Relaxed surfaces of Pd7CdBrF15 (P1)

Miller indices refer to the conventional cell with roughly a = 7.5 Å, b = 7.5 Å, c = 7.5 Å, alpha = 62.1°, beta = 62.1°, gamma = 62.1°. A slab's termination, or an adsorbate's site, needn't be the most stable one. Unless it was free, the lattice is the bulk crystal's, which may come from another functional.

A (011) slab (2 Br, 2 Cd, 30 F and 14 Pd atoms, net moment 2 μB), relaxed in r2SCAN with the first 18 atoms held:
48
Lattice="7.5947 0 0 -0.1628 7.8418 0 0 0 24.2245" pbc="T T F"
F 5.161 3.155 10.02
Pd 3.252 7.788 10.634
Pd 7.192 0.009 10.789
Pd 3.261 3.939 10.761
Pd 7.065 3.959 10.785
F 5.261 0.664 11.546
F 3.953 5.878 11.55
F 0.062 2.05 11.652
F 1.354 4.665 11.65
F 3.221 2.856 12.64
F 5.788 4.003 12.572
F 6.931 6.582 12.631
Br 2.261 0.075 12.753
Cd 5.126 1.95 13.397
Pd 1.288 2.15 13.497
Pd 1.187 5.806 13.53
Pd 5.037 5.869 13.479
F 0.443 3.942 14.205
Br 5.368 3.645 6.82
F 6.479 6.282 7.219
F 1.212 7.76 7.32
F 2.926 2.074 7.397
Pd 4.764 5.66 7.94
Pd 4.832 1.651 8.001
Pd 1.077 1.708 8.083
Cd 0.778 5.829 8.3
F 6.792 1.211 8.686
F 2.998 5.084 8.737
F 4.272 7.563 8.695
F 0.656 3.616 8.821
F 6.657 5.892 9.916
F 1.315 7.179 9.961
F 2.75 1.938 10.12
F 7.069 1.424 14.24
F 3.115 5.222 14.17
F 4.595 7.796 14.285
F 4.779 3.236 15.487
F 6.199 5.634 15.543
F 2.536 1.694 15.578
F 0.901 7.108 15.556
Pd 2.834 3.65 16.156
Pd 6.699 3.553 16.158
Pd 2.819 7.486 16.172
Pd 6.517 7.57 16.172
F 3.115 5.553 16.803
F 6.971 1.606 16.854
F 0.964 3.889 16.87
F 4.642 7.825 16.916

A (011) slab (2 Br, 2 Cd, 30 F and 14 Pd atoms), relaxed in r2SCAN with the first 19 atoms held:
48
Lattice="7.5947 0 0 -0.1628 7.8418 0 0 0 24.3654" pbc="T T F"
Br 6.16 3.987 10.082
Cd 1.43 5.863 10.725
Pd 1.504 1.94 10.807
Pd 5.186 6.063 10.826
Pd 5.248 1.877 10.858
F 4.504 0.013 11.533
F 7.165 1.226 11.678
F 3.349 5.215 11.662
F 0.917 3.857 11.793
F 2.691 1.912 12.65
F 6.428 5.916 12.641
F 1.317 7.141 12.572
F 5.161 3.155 12.73
Pd 3.252 7.788 13.345
Pd 7.192 0.009 13.499
Pd 3.261 3.939 13.471
Pd 7.065 3.959 13.495
F 5.261 0.664 14.257
F 3.953 5.878 14.261
F 5.407 4.029 7.116
F 1.682 7.834 7.338
F 3.318 2.347 7.432
F 7.023 6.291 7.417
Pd 7.383 4.232 7.914
Pd 3.648 4.248 8.008
Pd 7.576 0.266 8.09
Pd 3.662 0.402 8.101
F 0.421 2.117 8.713
F 3.968 6.189 8.684
F 5.579 0.751 8.776
F 1.777 4.572 8.779
F 2.152 0.043 10.022
F 3.394 2.555 10.12
F 7.053 6.728 10.134
F 1.362 4.538 14.247
F 7.477 1.998 14.33
F 3.507 2.999 15.54
F 5.916 4.201 15.458
F 7.364 6.552 15.606
Br 2.573 0.351 15.723
Cd 5.719 2.007 15.948
Pd 5.47 6.071 16.236
Pd 1.706 2.476 16.345
Pd 1.688 6.058 16.349
F 5.439 0.049 16.973
F 1.14 4.276 17.041
F 3.586 5.643 16.953
F -0.013 1.917 17.105

A (101) slab (2 Br, 2 Cd, 30 F and 14 Pd atoms, net moment 2.3 μB), relaxed in r2SCAN with the first 19 atoms held:
48
Lattice="7.5428 0 0 -0.024 7.7118 0 0 0 24.5242" pbc="T T F"
F 2.634 1.953 10.005
F 5.116 3.133 10.054
Pd 3.339 0.013 10.733
Pd 7.042 0.052 10.909
Pd 3.219 3.909 10.864
Pd 6.996 3.941 10.896
F 3.977 5.793 11.629
F 5.14 0.732 11.782
F 0.107 2.032 11.759
F 1.31 4.647 11.824
F 5.729 3.871 12.701
F 6.868 6.525 12.74
Br 2.183 0.051 12.848
F 3.172 2.83 12.763
Pd 5.029 1.998 13.612
Pd 1.211 2.122 13.657
Pd 1.121 5.762 13.719
Cd 4.938 5.821 13.654
F 0.373 3.911 14.417
Br 5.496 3.433 6.823
F 3.162 1.679 7.194
F 1.631 7.068 7.26
F 6.801 5.948 7.498
Pd 4.95 1.449 7.991
Pd 1.116 5.383 8.093
Pd 4.971 5.405 8.078
Cd 1.354 1.314 8.322
F 3.064 4.902 8.712
F 6.772 1.122 8.848
F 4.417 7.342 8.82
F 0.613 3.635 8.934
F 1.353 7.315 9.905
F 6.444 5.867 10.142
F 6.929 1.378 14.381
F 3.015 5.132 14.394
F 4.613 0.096 14.502
F 4.639 3.166 15.662
F 0.844 6.979 15.738
F 2.334 1.651 15.78
F 6.085 5.505 15.792
Pd 6.521 3.505 16.401
Pd 2.691 3.583 16.382
Pd 2.739 7.372 16.401
Pd 6.428 7.449 16.4
F 3.032 5.467 17.045
F 4.582 0.013 17.15
F 6.795 1.604 17.074
F 0.826 3.849 17.122

A (001) slab (2 Br, 2 Cd, 30 F and 14 Pd atoms, net moment 2 μB), relaxed in r2SCAN with the first 18 atoms held:
48
Lattice="7.5947 0 0 3.5336 6.6639 0 0 0 26.2166" pbc="T T F"
F 5.578 0.821 11.478
Pd 3.424 6.338 11.54
Pd 7.228 6.37 11.538
Pd 1.666 3.008 11.584
Pd 5.411 3.012 11.665
F 5.323 5.278 11.737
F 2.417 1.175 12.556
F 7.328 3.291 12.674
F 2.853 4.48 12.693
F 7.445 0.554 13.524
F 4.667 2.458 13.568
F 7.819 5.945 13.591
Pd 5.512 0.83 14.599
F 5.424 5.042 14.649
Cd 1.756 0.631 14.701
Pd 3.578 3.882 14.69
Pd 7.354 4.044 14.731
F 1.642 2.876 14.758
F 6.214 0.273 7.34
F 2.909 3.576 7.312
F 7.022 5.188 7.347
F 1.599 0.709 7.756
Pd 7.363 1.698 8.065
Pd 3.329 1.936 8.294
Pd 5.331 5.338 8.311
Cd 9.063 5.167 8.395
Br 5.483 2.973 8.8
F 8.497 3.092 8.766
F 3.772 0.304 9.339
F 3.605 5.533 9.35
F 8.164 1.418 10.601
F 8.559 4.907 10.609
F 3.538 2.834 10.71
F 6.657 2.257 15.633
F 3.683 0.99 15.721
Br 10.016 5.673 15.866
F 7.354 4.854 16.848
F 4.301 3.448 16.897
F 1.126 0.49 17.059
Pd 3.717 1.762 17.88
Pd 5.477 5.107 17.916
Pd 7.537 1.875 18.011
F 5.767 0.807 18.074
F 1.704 2.912 18.125
Pd 9.225 5.132 18.137
F 3.178 0.068 18.781
F 6.474 3.328 18.844
F 3.589 5.229 18.924
